Relaxed surfaces of SrAgAs (P63/mmc)

Miller indices refer to the conventional cell with roughly a = 4.5 Å, c = 8.3 Å. A slab's termination, or an adsorbate's site, needn't be the most stable one. Unless it was free, the lattice is the bulk crystal's, which may come from another functional.

A (10-12) slab (10 Ag, 10 As and 10 Sr atoms), relaxed in r2SCAN+rVV10:
30
Lattice="4.52 0 0 0 11.4029 0 0 0 27.7329" pbc="T T F"
Ag 2.26 3.336 7.771
As 0 9.329 7.844
Sr 2.26 0.041 8.06
Sr 0 6.042 8.345
As 0 2.784 8.573
Ag 2.26 8.334 8.588
Ag 0 0.863 10.412
As 2.26 6.549 10.556
Sr 0 9.019 10.99
Sr 2.26 3.285 11.068
As 2.26 0.107 11.476
Ag 0 5.686 11.541
Ag 2.26 9.665 13.337
As 0 3.937 13.457
Sr 0 0.653 13.866
Sr 2.26 6.354 13.866
As 0 8.772 14.276
Ag 2.26 3.043 14.396
Ag 0 7.023 16.192
As 2.26 1.199 16.257
Sr 0 3.69 16.742
Sr 2.26 9.423 16.664
As 2.26 6.16 17.177
Ag 0 0.443 17.321
Ag 2.26 4.375 19.145
As 0 9.924 19.16
Sr 0 6.667 19.387
Sr 2.26 1.265 19.673
As 0 3.38 19.889
Ag 2.26 9.373 19.962

A (11-24) slab (14 Ag, 14 As and 14 Sr atoms), relaxed in r2SCAN+rVV10:
42
Lattice="7.8288 0 0 0 12.2661 0 0 0 24.5652" pbc="T T F"
As 6.514 3.19 7.685
As 1.315 9.323 7.685
Sr 7.656 6.034 7.768
Sr 0.173 12.168 7.768
Ag 1.141 2.855 7.958
Ag 6.688 8.988 7.958
Ag 5.324 1.333 9.044
Ag 2.505 7.466 9.044
As 2.732 1.363 9.228
Sr 3.989 4.355 9.22
As 5.097 7.496 9.228
Sr 3.839 10.488 9.22
As 1.296 5.823 10.683
Ag 6.501 5.864 10.74
Ag 1.328 11.997 10.74
As 6.533 11.956 10.683
Sr 7.767 2.779 10.822
Sr 0.062 8.912 10.822
Sr 3.914 1.136 12.283
Ag 2.574 4.203 12.283
As 5.175 4.203 12.283
Sr 3.914 7.269 12.283
As 2.654 10.336 12.283
Ag 5.255 10.336 12.283
Sr 7.767 5.627 13.743
Sr 0.062 11.76 13.743
Ag 6.501 2.542 13.825
Ag 1.328 8.675 13.825
As 1.296 2.583 13.882
As 6.533 8.716 13.882
As 5.097 0.91 15.337
Sr 3.989 4.05 15.345
As 2.732 7.043 15.337
Sr 3.839 10.183 15.345
Ag 2.505 0.94 15.521
Ag 5.324 7.073 15.521
Ag 1.141 5.55 16.607
Ag 6.688 11.683 16.607
Sr 7.656 2.371 16.797
Sr 0.173 8.504 16.797
As 6.514 5.216 16.88
As 1.315 11.349 16.88

A (0001) slab (8 Ag, 8 As and 8 Sr atoms), relaxed in r2SCAN+rVV10:
24
Lattice="4.52 0 0 0 7.8288 0 0 0 31.9815" pbc="T T F"
Sr 0 0.157 8.068
Ag 0 5.124 9.559
As 2.26 6.538 9.553
Ag 2.26 1.364 9.892
As 0 2.588 10.003
Sr 2.26 3.997 11.757
Sr 0 7.768 11.877
Ag 0 2.611 13.805
As 2.26 1.293 13.93
As 0 5.218 13.942
Ag 2.26 6.519 13.964
Sr 0 0.058 16.017
Sr 2.26 3.856 15.964
Ag 0 5.224 18.017
As 2.26 6.525 18.04
As 0 2.622 18.052
Ag 2.26 1.303 18.176
Sr 2.26 3.975 20.104
Sr 0 7.746 20.224
As 2.26 1.327 21.979
Ag 0 2.551 22.089
As 0 5.206 22.428
Ag 2.26 6.619 22.423
Sr 2.26 3.757 23.913

A (10-11) slab (16 Ag, 16 As and 16 Sr atoms), relaxed in r2SCAN+rVV10:
48
Lattice="9.0399 0 0 2.26 9.1684 0 0 0 29.5588" pbc="T T F"
Sr 2.275 9.089 8.109
Ag 4.565 6.568 8.231
Ag 8.959 6.63 8.24
As 2.244 6.16 9.037
As 6.764 5.973 9.157
Sr 4.556 3.558 9.482
Sr 9.013 3.681 9.584
As 6.86 1.322 9.737
As 2.184 1.375 9.746
Ag 4.517 0.643 10.722
Ag 9.044 0.789 11.119
Sr 4.541 7.524 11.279
Sr 9.024 7.53 11.303
Ag 2.271 5.09 11.459
Ag 6.774 5.048 11.581
As 4.494 4.521 12.685
As 9.068 4.536 12.698
Sr 2.317 2.064 12.97
Sr 6.722 2.059 12.977
As 6.779 8.824 13.263
As 2.261 8.784 13.402
Ag 4.557 8.251 14.504
Ag 9.003 8.291 14.532
Sr 2.247 5.83 14.764
Sr 6.793 5.821 14.795
Ag 9.077 3.361 15.026
Ag 4.483 3.401 15.054
As 6.779 2.868 16.157
As 2.261 2.828 16.296
Sr 4.463 0.42 16.589
Sr 9.098 0.424 16.582
As 4.546 7.131 16.874
As 9.012 7.116 16.86
Ag 2.266 6.603 17.978
Ag 6.769 6.562 18.1
Sr 4.499 4.128 18.28
Sr 9.055 4.122 18.256
Ag 6.776 1.694 18.44
Ag 2.263 1.84 18.837
As 4.596 1.109 19.813
As 8.96 1.162 19.822
Sr 9.066 7.971 19.975
Sr 4.484 8.094 20.076
As 2.276 5.679 20.401
As 6.796 5.491 20.522
Ag 9.121 5.022 21.318
Ag 4.475 5.083 21.328
Sr 6.765 2.563 21.45

A (10-13) slab (20 Ag, 20 As and 20 Sr atoms), relaxed in r2SCAN+rVV10:
60
Lattice="9.0399 0 0 2.26 14.375 0 0 0 26.6881" pbc="T T F"
Sr 9.038 2.74 7.793
Ag 4.521 5.044 7.934
Ag 9.04 5.848 8.054
As 2.19 4.789 8.66
As 6.849 4.79 8.665
Sr 2.316 8.017 9.034
Sr 6.723 8.02 9.03
As 6.782 11.31 9.165
As 2.258 11.355 9.183
Ag 4.512 10.236 9.723
Ag 9.048 10.195 9.687
Sr 4.561 13.403 9.86
Sr 9.001 13.387 9.863
Ag 2.328 2.47 10.012
Ag 6.711 2.467 10.012
As 9.039 1.386 10.569
As 4.519 1.484 10.908
Sr 4.518 4.711 11.156
Sr 9.042 4.729 11.193
As 9.041 8.039 11.269
As 4.519 8.065 11.307
Ag 2.262 6.989 12.09
Ag 6.778 6.986 12.081
Sr 2.251 10.378 12.196
Sr 6.789 10.368 12.196
Ag 2.26 13.691 12.212
Ag 6.78 13.673 12.3
As 4.51 12.726 13.156
As 9.05 12.725 13.158
Sr 2.26 1.584 13.344
Sr 6.78 1.584 13.344
As 2.27 4.817 13.532
As 6.77 4.817 13.53
Ag 9.04 3.87 14.388
Ag 4.52 3.852 14.476
Sr 4.529 7.165 14.492
Sr 9.031 7.174 14.492
Ag 4.518 10.554 14.598
Ag 9.042 10.557 14.607
As 2.261 9.478 15.381
As 6.779 9.504 15.419
Sr 2.262 12.832 15.532
Sr 6.778 12.814 15.495
As 9.041 1.684 15.78
As 4.521 1.782 16.119
Ag 2.192 0.698 16.676
Ag 6.849 0.7 16.676
Sr 2.219 4.14 16.828
Sr 6.819 4.155 16.826
Ag 2.268 7.306 16.965
Ag 6.772 7.347 17.002
As 4.522 6.188 17.505
As 9.038 6.232 17.524
Sr 4.464 9.526 17.654
Sr 9.097 9.523 17.658
As 4.59 12.754 18.028
As 8.971 12.752 18.023
Ag 6.78 11.695 18.634
Ag 2.259 12.499 18.754
Sr 4.522 0.428 18.895
